Relaxed structures: Cmcm Fe3Al2Si4(010) on Pnma Sb2Se3(100)

4 cells of Fe3Al2Si4(010) on 3 of Sb2Se3(100), with [201] along [010]; the film is strained by −0.1% and −3.4% in the plane and +1.6% along its normal. The learned potential PET-MAD placed the film on the substrate, for up to three pairs of terminations. DFT then relaxed up to 6 Å on each side of the interface, with the rest of the substrate held and the rest of the film rigid, and the same atoms of each slab alone.

The interface (32 Al, 48 Fe, 48 Sb, 72 Se and 64 Si atoms), relaxed in r2SCAN+rVV10:
264
Lattice="-11.9745 0 0 -3.9915 -11.6356 0 0 0 50.4" pbc="T T F"
Se -14.972 -9.415 7.011
Se -10.981 -9.415 7.011
Se -6.989 -9.415 7.011
Se -12.978 -6.355 7.828
Se -8.986 -6.355 7.828
Se -4.995 -6.355 7.828
Sb -12.98 -11.11 7.883
Sb -8.989 -11.11 7.883
Sb -4.997 -11.11 7.883
Se -10.977 -1.552 9.007
Se -6.986 -1.552 9.007
Se -2.994 -1.552 9.007
Sb -10.982 -7.593 9.073
Sb -6.991 -7.593 9.073
Sb -2.999 -7.593 9.073
Sb -12.978 -3.757 9.99
Sb -8.986 -3.757 9.99
Sb -4.995 -3.757 9.99
Se -12.974 -10.143 10.261
Se -8.983 -10.143 10.261
Se -4.991 -10.143 10.261
Se -10.981 -5.22 11.092
Se -6.989 -5.22 11.092
Se -2.998 -5.22 11.092
Sb -10.982 -0.424 11.336
Sb -6.99 -0.424 11.336
Sb -2.999 -0.424 11.336
Se -8.981 -2.251 12.161
Se -4.989 -2.251 12.161
Se -0.998 -2.251 12.161
Se -10.977 -8.068 13.115
Se -6.985 -8.068 13.115
Se -2.994 -8.068 13.115
Sb -12.972 -6.258 13.894
Sb -8.981 -6.258 13.894
Sb -4.989 -6.258 13.894
Se -12.972 -11.002 14.107
Se -8.981 -11.002 14.107
Se -4.989 -11.002 14.107
Se -10.977 -4.331 14.996
Se -6.985 -4.331 14.996
Se -2.994 -4.331 14.996
Sb -14.968 -9.64 15.277
Sb -10.977 -9.64 15.277
Sb -6.985 -9.64 15.277
Sb -8.981 -1.996 15.996
Sb -4.989 -1.996 15.996
Sb -0.998 -1.996 15.996
Se -12.972 -7.304 16.276
Se -8.981 -7.304 16.276
Se -4.989 -7.304 16.276
Se -10.977 -0.633 17.166
Se -6.985 -0.633 17.166
Se -2.994 -0.633 17.166
Sb -10.977 -5.378 17.378
Sb -6.985 -5.378 17.378
Sb -2.994 -5.378 17.378
Se -12.972 -3.567 18.157
Se -8.981 -3.567 18.157
Se -4.989 -3.567 18.157
Se -14.968 -9.385 19.112
Se -10.977 -9.385 19.112
Se -6.985 -9.385 19.112
Sb -12.972 -11.196 19.891
Sb -8.981 -11.196 19.891
Sb -4.989 -11.196 19.891
Se -12.972 -6.451 20.103
Se -8.981 -6.451 20.103
Se -4.989 -6.451 20.103
Se -10.977 -1.487 20.993
Se -6.985 -1.487 20.993
Se -2.994 -1.487 20.993
Sb -10.977 -7.814 21.273
Sb -6.985 -7.814 21.273
Sb -2.994 -7.814 21.273
Sb -12.972 -3.822 21.992
Sb -8.981 -3.822 21.992
Sb -4.989 -3.822 21.992
Se -12.972 -10.149 22.273
Se -8.981 -10.149 22.273
Se -4.989 -10.149 22.273
Se -10.977 -5.184 23.162
Se -6.985 -5.184 23.162
Se -2.994 -5.184 23.162
Sb -10.977 -0.44 23.374
Sb -6.985 -0.44 23.374
Sb -2.994 -0.44 23.374
Se -8.981 -2.251 24.154
Se -4.989 -2.251 24.154
Se -0.998 -2.251 24.154
Se -3.028 -8.023 25.044
Se -6.88 -7.872 25.149
Se -10.717 -7.908 25.213
Se -5.01 -10.926 25.942
Sb -4.813 -6.144 25.899
Se -8.838 -10.867 26.06
Sb -12.717 -5.878 26.057
Sb -8.96 -5.808 26.106
Se -12.779 -10.983 26.239
Se -2.801 -4.385 27.079
Se -6.897 -4.191 27.144
Sb -14.764 -9.482 27.153
Sb -6.872 -9.385 27.217
Sb -1.517 -1.567 27.176
Sb -4.258 -1.521 27.217
Sb -11.002 -9.364 27.293
Se -10.926 -4.418 27.277
Se -13.053 -7.564 28.133
Se -4.904 -7.357 28.337
Se -8.664 -7.271 28.38
Sb -6.793 -5.616 29.272
Sb -9.844 -0.93 29.365
Sb -3.132 -5.36 29.858
Se -11.929 -10.867 30.422
Sb -11.128 -6.527 30.35
Se -15.903 -11.584 30.538
Se -1.603 -3.1 30.464
Se -5.499 -2.482 30.47
Se -9.377 -3.174 30.558
Se -7.872 -10.699 30.728
Al -7.091 -8.454 31.521
Si -13.503 -6.456 31.627
Si -3.651 -3.189 31.592
Si -11.051 -8.762 31.692
Si -9.174 -9.791 32.715
Si -5.03 -8.567 32.722
Al -13.76 -8.54 32.715
Si -7.745 -6.241 32.699
Al -3.393 -0.512 32.725
Al -11.708 -11.297 32.783
Al -3.692 -5.429 32.824
Si -9.188 -2.716 32.808
Al -5.814 -2.307 32.836
Si -11.785 -0.34 32.812
Al -1.274 -3.644 32.852
Al -11.297 -6.519 32.996
Fe -3.538 -2.953 33.859
Fe -11.477 -8.89 33.997
Fe -7.457 -8.285 34.04
Fe -13.506 -5.954 34.012
Fe -5.541 -10.983 34.117
Fe -3.481 -9.676 34.084
Fe -5.552 -6.63 34.076
Fe -9.493 -5.217 34.101
Fe -7.531 -3.797 34.09
Fe -11.465 -2.349 34.084
Fe -9.59 -0.809 34.093
Fe -5.589 -0.091 34.068
Si -1.646 -1.618 34.32
Si -9.566 -7.539 34.394
Si -3.377 -7.353 34.419
Si -5.364 -4.347 34.37
Si -7.454 -1.513 34.447
Si -7.692 -10.47 34.518
Si -13.302 -10.233 34.451
Si -11.646 -4.585 34.458
Si -5.464 -8.833 35.096
Si -7.529 -5.984 35.096
Si -9.512 -3.066 35.164
Si -11.561 -0.163 35.202
Si -12.514 -7.441 35.385
Si -2.531 -4.473 35.363
Si -4.535 -1.57 35.402
Si -10.529 -10.322 35.464
Si -14.623 -8.968 36.114
Si -8.382 -8.788 36.123
Si -4.639 -6.022 36.074
Si -10.379 -5.881 36.1
Si -6.643 -3.16 36.1
Si -12.386 -2.94 36.091
Si -8.66 -0.233 36.138
Si -2.385 -0.054 36.124
Fe -8.54 -11.066 36.55
Fe -12.482 -9.585 36.532
Fe -10.511 -8.137 36.496
Fe -6.518 -7.412 36.53
Fe -2.514 -6.681 36.499
Fe -12.53 -5.229 36.514
Fe -4.486 -3.75 36.482
Fe -2.542 -2.313 36.469
Fe -6.526 -0.89 36.514
Fe -4.528 -10.295 36.583
Fe -8.499 -4.526 36.575
Fe -10.511 -1.601 36.58
Al -4.376 -8.022 37.647
Al -14.365 -10.944 37.671
Al -6.658 -9.693 37.669
Al -8.657 -6.784 37.658
Al -6.366 -5.14 37.651
Al -10.661 -3.883 37.654
Al -8.363 -2.238 37.66
Al -0.67 -0.969 37.666
Si -10.506 -10.323 37.801
Si -12.502 -7.414 37.801
Si -2.523 -4.505 37.801
Si -4.519 -1.596 37.801
Si -4.518 -10.318 38.904
Si -6.514 -7.409 38.904
Si -8.509 -4.5 38.904
Si -10.505 -1.591 38.904
Al -8.389 -10.966 39.067
Al -12.628 -9.683 39.066
Al -10.385 -8.058 39.067
Al -2.649 -6.774 39.066
Al -12.38 -5.149 39.067
Al -4.645 -3.865 39.066
Al -2.402 -2.24 39.067
Al -6.641 -0.956 39.066
Fe -10.509 -10.326 40.136
Fe -12.505 -7.417 40.136
Fe -2.526 -4.508 40.136
Fe -4.522 -1.6 40.136
Fe -14.502 -11.037 40.164
Fe -6.518 -9.614 40.167
Fe -4.523 -8.128 40.164
Fe -8.514 -6.705 40.167
Fe -6.519 -5.219 40.164
Fe -10.509 -3.796 40.167
Fe -8.515 -2.311 40.164
Fe -0.531 -0.887 40.167
Si -8.662 -8.979 40.587
Si -14.355 -8.761 40.587
Si -10.658 -6.07 40.587
Si -4.376 -5.853 40.587
Si -12.654 -3.161 40.587
Si -6.372 -2.944 40.587
Si -2.675 -0.252 40.587
Si -8.368 -0.035 40.587
Si -4.522 -10.326 41.23
Si -6.518 -7.417 41.23
Si -8.514 -4.508 41.23
Si -10.51 -1.599 41.23
Si -11.507 -8.873 41.781
Si -13.503 -5.965 41.781
Si -3.524 -3.056 41.781
Si -5.52 -0.147 41.781
Si -13.633 -10.41 42.275
Si -7.389 -10.238 42.274
Si -3.654 -7.501 42.275
Si -9.385 -7.329 42.274
Si -5.649 -4.593 42.275
Si -11.381 -4.42 42.274
Si -7.645 -1.684 42.275
Si -1.402 -1.512 42.274
Fe -11.537 -11.09 42.606
Fe -9.481 -9.557 42.607
Fe -5.52 -8.87 42.602
Fe -13.533 -8.181 42.606
Fe -11.477 -6.649 42.607
Fe -7.516 -5.961 42.602
Fe -3.555 -5.272 42.606
Fe -1.498 -3.74 42.607
Fe -9.511 -3.052 42.602
Fe -5.55 -2.363 42.606
Fe -3.494 -0.831 42.607
Fe -11.507 -0.143 42.602
Al -5.605 -11.129 43.695
Al -3.444 -9.519 43.694
Al -7.601 -8.22 43.695
Al -5.44 -6.61 43.694
Al -9.597 -5.312 43.695
Al -7.435 -3.701 43.694
Al -11.593 -2.403 43.695
Al -9.431 -0.792 43.694

The strained slab of Cmcm Fe3Al2Si4(010) alone (32 Al, 48 Fe and 64 Si atoms), relaxed in r2SCAN+rVV10:
144
Lattice="-11.9745 0 0 -3.9915 -11.6356 0 0 0 25.6" pbc="T T F"
Si -11.248 -9.064 6.657
Si -13.292 -6.193 6.657
Si -3.265 -3.246 6.657
Si -5.31 -0.375 6.657
Al -11.44 -11.359 7.866
Al -9.11 -9.716 7.868
Al -13.416 -8.466 7.878
Al -11.124 -6.791 7.879
Al -3.456 -5.542 7.866
Al -13.102 -3.898 7.868
Al -5.433 -2.649 7.878
Al -3.141 -0.973 7.879
Si -4.923 -8.771 7.995
Si -7.643 -6.486 7.996
Si -8.914 -2.952 7.994
Si -11.634 -0.668 7.996
Fe -7.201 -8.479 9.137
Fe -5.365 -6.779 9.136
Fe -11.192 -2.661 9.137
Fe -9.357 -0.96 9.136
Fe -5.327 -11.198 9.157
Fe -15.221 -9.877 9.156
Fe -11.23 -9.048 9.209
Fe -13.31 -6.209 9.209
Fe -9.319 -5.38 9.157
Fe -7.239 -4.059 9.156
Fe -3.247 -3.23 9.209
Fe -5.327 -0.391 9.208
Si -7.499 -10.704 9.521
Si -13.049 -10.37 9.52
Si -9.374 -7.711 9.485
Si -3.192 -7.546 9.485
Si -11.491 -4.886 9.521
Si -5.067 -4.553 9.52
Si -1.391 -1.893 9.485
Si -7.183 -1.728 9.484
Si -5.27 -9.087 10.309
Si -7.296 -6.169 10.311
Si -9.261 -3.269 10.308
Si -11.288 -0.351 10.311
Si -10.274 -10.537 10.52
Si -12.27 -7.629 10.528
Si -2.291 -4.72 10.52
Si -4.287 -1.811 10.528
Si -14.4 -9.189 11.201
Si -8.129 -9 11.195
Si -4.436 -6.257 11.194
Si -10.139 -6.067 11.203
Si -6.417 -3.371 11.201
Si -12.12 -3.182 11.195
Si -8.428 -0.439 11.194
Si -2.157 -0.249 11.203
Fe -8.306 -11.278 11.638
Fe -12.242 -9.797 11.638
Fe -10.253 -8.332 11.608
Fe -14.287 -6.925 11.607
Fe -12.298 -5.461 11.638
Fe -4.259 -3.979 11.638
Fe -2.27 -2.514 11.608
Fe -6.304 -1.108 11.607
Fe -4.287 -10.536 11.688
Fe -6.282 -7.629 11.668
Fe -8.279 -4.718 11.688
Fe -10.274 -1.811 11.668
Al -14.115 -11.16 12.777
Al -6.434 -9.914 12.781
Al -4.136 -8.247 12.765
Al -8.429 -7.009 12.768
Al -6.132 -5.342 12.777
Al -10.426 -4.096 12.781
Al -8.128 -2.429 12.765
Al -0.446 -1.191 12.768
Si -10.272 -10.537 12.915
Si -12.268 -7.628 12.915
Si -2.289 -4.719 12.915
Si -4.285 -1.81 12.915
Si -4.284 -10.533 14.018
Si -6.28 -7.624 14.018
Si -8.275 -4.715 14.018
Si -10.271 -1.806 14.018
Al -8.155 -11.181 14.181
Al -12.394 -9.897 14.181
Al -10.151 -8.272 14.181
Al -2.416 -6.988 14.181
Al -12.147 -5.363 14.181
Al -4.411 -4.079 14.181
Al -2.168 -2.454 14.181
Al -6.407 -1.17 14.181
Fe -14.268 -11.252 15.278
Fe -10.275 -10.541 15.25
Fe -6.284 -9.829 15.282
Fe -4.29 -8.343 15.278
Fe -12.271 -7.632 15.25
Fe -8.28 -6.92 15.282
Fe -6.285 -5.434 15.278
Fe -2.292 -4.723 15.25
Fe -10.275 -4.011 15.282
Fe -8.281 -2.525 15.278
Fe -4.288 -1.814 15.25
Fe -12.271 -1.102 15.282
Si -8.428 -9.193 15.701
Si -14.121 -8.976 15.701
Si -10.424 -6.284 15.701
Si -4.143 -6.067 15.701
Si -12.42 -3.375 15.701
Si -6.138 -3.158 15.701
Si -2.441 -0.466 15.701
Si -8.134 -0.249 15.701
Si -4.288 -10.54 16.344
Si -6.284 -7.631 16.344
Si -8.28 -4.722 16.344
Si -10.276 -1.813 16.344
Si -11.273 -9.088 16.895
Si -13.269 -6.179 16.895
Si -3.29 -3.27 16.895
Si -5.286 -0.361 16.895
Si -13.399 -10.625 17.389
Si -7.156 -10.453 17.389
Si -3.42 -7.716 17.389
Si -9.151 -7.544 17.389
Si -5.416 -4.807 17.389
Si -11.147 -4.635 17.389
Si -7.411 -1.898 17.389
Si -1.169 -1.726 17.389
Fe -11.304 -11.304 17.721
Fe -9.247 -9.772 17.721
Fe -5.286 -9.084 17.716
Fe -13.3 -8.395 17.721
Fe -11.243 -6.863 17.721
Fe -7.282 -6.175 17.716
Fe -3.321 -5.486 17.721
Fe -13.239 -3.954 17.721
Fe -9.277 -3.267 17.716
Fe -5.316 -2.577 17.721
Fe -3.26 -1.045 17.721
Fe -11.273 -0.358 17.716
Al -5.372 -11.344 18.809
Al -15.184 -9.733 18.808
Al -7.367 -8.435 18.809
Al -5.206 -6.824 18.808
Al -9.363 -5.526 18.809
Al -7.202 -3.916 18.808
Al -11.359 -2.617 18.809
Al -9.197 -1.007 18.808
